Relaxed structures from a DFT study of one H2 molecule on free-standing monolayer h-BN with a triangular nine-atom hole (six B and three N) whose 9 rim atoms each carry one H

They can include metastable forms, forms that only their symmetry keeps from distorting, and reference structures, such as a clean host or a free molecule. Many lattices were held, and may come from another functional. Learned potentials proposed many of the starting structures, and made any amorphous part.

A sheet (42 B, 11 H and 45 N atoms), relaxed in r2SCAN+rVV10:
98
Lattice="14.9898 8.6544 0 -14.9898 8.6544 0 0 0 14" pbc="T T F"
H -11.897 9.808 5.507
H 1.779 16.272 5.559
N 2.625 15.786 5.817
N -11.093 9.313 5.86
B -11.154 7.887 5.986
H 0.456 14.126 5.973
B 2.551 14.387 6.137
N 1.318 13.658 6.209
B -9.958 10.086 6.294
N -9.948 7.184 6.355
N 3.779 13.687 6.439
B -9.963 5.751 6.51
B -8.718 7.918 6.53
N -8.725 9.364 6.516
N -10.007 11.523 6.518
B 1.248 12.273 6.593
B 3.757 12.258 6.634
H -2.516 1.952 6.694
B 3.743 3.604 6.697
B 6.229 3.595 6.672
N 3.737 5.052 6.708
N -7.484 7.202 6.743
B -7.494 10.091 6.698
N -7.506 11.534 6.732
N 2.498 11.549 6.683
N 6.259 13.693 6.746
N 6.228 5.039 6.778
N 1.237 5.071 6.822
B -7.485 5.759 6.826
B 2.489 5.781 6.777
B 4.983 5.77 6.751
N 2.487 7.226 6.792
N 4.983 7.213 6.807
B -6.244 7.931 6.844
B 3.737 7.941 6.8
B 1.24 7.955 6.828
N -6.249 9.374 6.821
N 1.238 9.401 6.813
N 3.739 9.384 6.809
B 2.493 10.111 6.779
B 4.99 10.098 6.847
N 4.999 11.538 6.788
H -0.007 1.925 6.871
N -2.508 2.945 6.864
N -0.009 2.934 6.876
N 2.49 2.944 6.896
B -1.257 3.629 6.884
B 1.24 3.628 6.873
N -1.254 5.072 6.938
B -0.008 5.793 6.879
B 7.469 5.759 6.937
N -0.008 7.236 6.877
B 6.228 7.93 6.92
B -1.255 7.956 6.926
N -3.754 9.384 6.946
N -1.253 9.401 6.934
N 6.233 9.373 6.941
B -5.006 10.099 6.91
B -0.008 10.134 6.87
N -0.007 11.588 6.863
B -6.266 12.255 6.903
B 6.25 12.255 6.855
N -6.244 5.04 6.988
N 8.716 5.039 7.011
B -5 5.771 7.015
B -2.505 5.782 6.986
N -4.999 7.214 6.959
N -2.503 7.227 6.967
N 7.468 7.202 7.022
B -3.753 7.942 6.961
B -2.508 10.112 6.967
N -5.014 11.539 6.964
N 7.49 11.534 7.031
H 2.496 1.951 7.066
B -3.76 3.605 7.067
N -3.753 5.054 7.058
B 7.478 10.091 7.066
N -2.513 11.551 7.054
B 8.744 12.25 7.093
B -3.77 12.26 7.109
B -1.261 12.276 7.131
B 9.949 5.752 7.24
B 8.703 7.918 7.232
N 8.708 9.364 7.248
N 9.99 11.524 7.247
N -3.792 13.689 7.299
N 9.933 7.185 7.399
B 9.942 10.086 7.469
N -1.329 13.663 7.502
B -2.561 14.392 7.583
H -0.466 14.134 7.728
B 11.144 7.888 7.755
N 12.358 7.136 7.9
N 11.079 9.313 7.896
H -13.596 8.352 8.055
H -1.78 16.279 8.132
H 11.884 9.807 8.25
H -13.958 8.834 8.493

A sheet (42 B, 11 H and 45 N atoms), relaxed in r2SCAN+rVV10:
98
Lattice="14.9898 8.6544 0 -14.9898 8.6544 0 0 0 14" pbc="T T F"
H 13.909 8.868 5.495
H -11.883 9.808 5.778
H 13.574 8.375 5.943
H 1.781 16.279 5.877
N -12.357 7.135 6.11
N -11.079 9.313 6.132
B -11.144 7.887 6.264
H 0.466 14.13 6.272
B 2.561 14.39 6.424
N 1.329 13.66 6.502
N -9.934 7.183 6.622
B -9.944 10.084 6.566
N 3.792 13.686 6.71
B -9.949 5.749 6.775
B -8.704 7.916 6.796
N -8.71 9.362 6.788
N -9.992 11.521 6.79
H -2.498 1.95 6.946
B -8.746 12.247 6.946
B 1.261 12.273 6.876
B 3.77 12.257 6.9
B 3.758 3.602 6.967
N -8.716 5.036 7.004
N 6.242 5.037 7.049
N 3.752 5.051 6.975
B 2.503 5.78 7.041
B 4.998 5.769 7.018
N -7.47 7.2 7.006
B -7.48 10.089 6.974
B 2.507 10.11 7.046
N -7.492 11.532 7.011
N 2.512 11.548 6.955
N 5.013 11.537 7.046
H 0.005 1.923 7.144
N -2.492 2.943 7.119
N 0.007 2.932 7.141
B -1.242 3.627 7.143
B 1.255 3.627 7.139
N 1.252 5.069 7.085
B -7.47 5.757 7.083
B 0.007 5.792 7.14
N 0.007 7.234 7.141
N 2.501 7.225 7.056
N 4.998 7.212 7.07
B -6.23 7.928 7.111
B 3.752 7.939 7.062
B 1.254 7.954 7.093
N -6.235 9.371 7.096
N 1.252 9.399 7.083
N 3.753 9.382 7.071
B 0.007 10.132 7.146
B 5.005 10.097 7.104
N 0.007 11.586 7.147
B 6.265 12.253 7.109
N 2.505 2.943 7.167
N -6.229 5.037 7.241
N -1.239 5.07 7.196
B -2.49 5.78 7.243
B 7.484 5.757 7.209
N -4.985 7.212 7.22
N -2.488 7.225 7.23
B -3.738 7.939 7.227
B 6.244 7.928 7.181
B -1.241 7.954 7.193
N -3.74 9.382 7.221
N -1.239 9.399 7.207
N 6.248 9.371 7.196
B -4.992 10.096 7.189
B -2.494 10.11 7.246
N -5 11.536 7.249
B -6.252 12.252 7.184
H 2.513 1.95 7.337
B -3.744 3.602 7.319
N -3.738 5.051 7.311
B -4.985 5.769 7.27
N 7.483 7.2 7.286
B 7.493 10.089 7.318
N -2.499 11.548 7.341
N 7.505 11.532 7.281
B 8.759 12.247 7.343
N -6.26 13.69 7.289
B -3.757 12.256 7.395
B -1.247 12.272 7.421
B 8.718 7.917 7.493
N 8.724 9.362 7.501
N 10.006 11.521 7.497
B -5.027 14.404 7.518
N -3.778 13.685 7.584
N 9.947 7.183 7.667
B 9.958 10.084 7.721
N -1.316 13.659 7.797
B -2.549 14.387 7.875
B 11.156 7.887 8.029
H -0.453 14.129 8.026
N 11.094 9.313 8.155
N -2.622 15.787 8.19
H -1.774 16.275 8.441
H 11.899 9.809 8.505
